Relaxed structures: Fm-3m LiH(100) on Pm-3m KMgH3(100)

4 cells of LiH(100) on 2 of KMgH3(100), with [01-1] along [011]; the film is strained by −0.4% and −0.4% in the plane and +0.3% along its normal. The learned potential PET-MAD placed the film on the substrate, for up to three pairs of terminations. DFT then relaxed up to 6 Å on each side of the interface, with the rest of the substrate held and the rest of the film rigid, and the same atoms of each slab alone.

The interface (66 H, 10 K, 36 Li and 10 Mg atoms), relaxed in r2SCAN+rVV10:
122
Lattice="3.9735 3.9735 0 -3.9735 3.9735 0 0 0 51.2" pbc="T T F"
H 1.977 1.982 6.548
K -0.002 7.941 6.609
Mg -1.986 5.955 8.424
H -0.066 1.938 8.575
H -2.037 3.908 8.579
H 2.034 4.033 8.577
H 0.061 6.008 8.576
Mg 1.986 5.956 8.788
H 1.984 1.985 10.529
K -0.003 3.971 10.525
H 1.984 5.961 10.646
K 0 7.946 10.563
Mg -1.987 1.987 12.557
H 0 1.987 12.557
Mg 1.987 1.987 12.557
H -1.987 3.974 12.557
H 1.987 3.973 12.557
H 0 5.96 12.557
K 0 0 14.544
H -1.987 1.987 14.544
H 1.987 1.987 14.544
K 0 3.974 14.544
Mg -1.987 1.987 16.531
H 0 1.987 16.531
Mg 1.987 1.987 16.531
H -1.987 3.974 16.531
H 1.987 3.973 16.531
H 0 5.96 16.531
K 0 0 18.518
H -1.987 1.987 18.518
H 1.987 1.987 18.518
K 0 3.974 18.518
Mg -1.987 1.987 20.504
H 0 1.987 20.504
Mg 1.987 1.987 20.504
H -1.987 3.974 20.504
H 1.987 3.973 20.504
H 0 5.96 20.504
H -1.985 5.959 22.414
H -1.986 1.987 22.53
K -3.973 3.973 22.532
K 0.001 3.973 22.479
Mg -1.985 5.96 24.268
H 0.057 2.031 24.475
H 1.943 3.917 24.475
H -1.941 4.028 24.479
H -0.054 5.915 24.479
Mg -1.984 1.985 24.588
K 0.003 3.973 26.361
H -1.98 1.98 26.469
Li -1.959 1.96 28.356
H 0.057 2 28.722
Li -3.943 3.945 28.712
H 1.975 3.918 28.722
H -1.914 3.974 28.727
H 0.001 5.889 28.727
Li -1.957 5.932 28.865
Li 0.032 3.942 29.052
H -3.943 3.945 30.728
Li -0.003 1.934 30.763
H -1.956 1.958 30.805
Li -1.98 3.912 30.762
H 0.031 3.944 30.828
Li 2.042 3.978 30.763
H -1.957 5.932 30.759
Li 0.063 5.956 30.761
Li -1.956 1.958 32.76
H 0.034 1.953 32.763
Li -3.943 3.944 32.773
H -1.961 3.948 32.762
Li 0.031 3.945 32.766
H 2.023 3.942 32.763
Li -1.956 5.931 32.753
H 0.027 5.937 32.763
H -1.956 1.958 34.764
Li 0.031 1.958 34.764
H -3.943 3.945 34.764
Li -1.956 3.945 34.764
H 0.031 3.945 34.764
Li 2.018 3.945 34.764
H -1.956 5.931 34.764
Li 0.031 5.931 34.764
Li -1.956 1.958 36.766
H 0.031 1.958 36.766
Li -3.943 3.945 36.766
H -1.956 3.945 36.766
Li 0.031 3.945 36.766
H 2.018 3.945 36.766
Li -1.956 5.931 36.766
H 0.031 5.931 36.766
H -1.956 1.958 38.768
Li 0.031 1.958 38.768
H -3.943 3.945 38.768
Li -1.956 3.945 38.768
H 0.031 3.945 38.768
Li 2.018 3.945 38.768
H -1.956 5.931 38.768
Li 0.031 5.931 38.768
Li -1.956 1.958 40.77
H 0.031 1.958 40.77
Li -3.943 3.945 40.77
H -1.956 3.945 40.77
Li 0.031 3.945 40.77
H 2.018 3.945 40.77
Li -1.956 5.931 40.77
H 0.031 5.931 40.77
H -1.953 1.959 42.751
Li 0.032 1.959 42.754
H -3.94 3.946 42.751
Li -1.955 3.945 42.754
H 0.034 3.946 42.751
Li 2.018 3.945 42.754
H -1.953 5.933 42.751
Li 0.032 5.932 42.754
Li -1.952 1.958 44.677
H 0.035 1.958 44.74
Li -3.939 3.944 44.677
H -1.952 3.945 44.74
Li 0.034 3.944 44.677
H 2.022 3.945 44.74
Li -1.952 5.931 44.677
H 0.035 5.932 44.74

The strained slab of Fm-3m LiH(100) alone (36 H and 36 Li atoms), relaxed in r2SCAN+rVV10:
72
Lattice="3.9735 3.9735 0 -3.9735 3.9735 0 0 0 30.24" pbc="T T F"
H 0.035 1.958 7.134
H -1.952 3.945 7.134
H 2.021 3.945 7.134
H 0.034 5.931 7.135
Li -1.952 1.958 7.184
Li -3.939 3.945 7.183
Li 0.035 3.945 7.183
Li -1.952 5.932 7.184
H -1.952 1.958 9.133
Li 0.034 1.958 9.126
H -3.94 3.945 9.133
Li -1.953 3.944 9.128
H 0.034 3.945 9.132
Li 2.02 3.945 9.127
H -1.953 5.932 9.133
Li 0.033 5.931 9.128
Li -1.954 1.957 11.118
H 0.033 1.957 11.119
Li -3.942 3.944 11.118
H -1.954 3.944 11.119
Li 0.032 3.944 11.118
H 2.02 3.944 11.119
Li -1.954 5.932 11.118
H 0.033 5.931 11.119
H -1.955 1.957 13.102
Li 0.032 1.957 13.102
H -3.942 3.944 13.102
Li -1.955 3.944 13.102
H 0.032 3.944 13.102
Li 2.019 3.944 13.102
H -1.955 5.931 13.102
Li 0.032 5.931 13.102
Li -1.955 1.957 15.104
H 0.032 1.957 15.104
Li -3.942 3.944 15.104
H -1.955 3.944 15.104
Li 0.032 3.944 15.104
H 2.019 3.944 15.104
Li -1.955 5.931 15.104
H 0.032 5.931 15.104
H -1.955 1.957 17.106
Li 0.032 1.957 17.106
H -3.942 3.944 17.106
Li -1.955 3.944 17.106
H 0.032 3.944 17.106
Li 2.019 3.944 17.106
H -1.955 5.931 17.106
Li 0.032 5.931 17.106
Li -1.955 1.957 19.108
H 0.032 1.957 19.108
Li -3.942 3.944 19.108
H -1.955 3.944 19.108
Li 0.032 3.944 19.108
H 2.019 3.944 19.108
Li -1.955 5.931 19.108
H 0.032 5.931 19.108
H -1.952 1.959 21.09
Li 0.032 1.958 21.092
H -3.939 3.945 21.09
Li -1.954 3.945 21.092
H 0.034 3.945 21.09
Li 2.019 3.945 21.092
H -1.952 5.932 21.09
Li 0.033 5.931 21.092
Li -1.952 1.957 23.015
Li -3.938 3.944 23.015
Li 0.035 3.944 23.015
Li -1.952 5.931 23.015
H 0.036 1.958 23.078
H -1.951 3.945 23.078
H 2.023 3.945 23.078
H 0.036 5.931 23.078
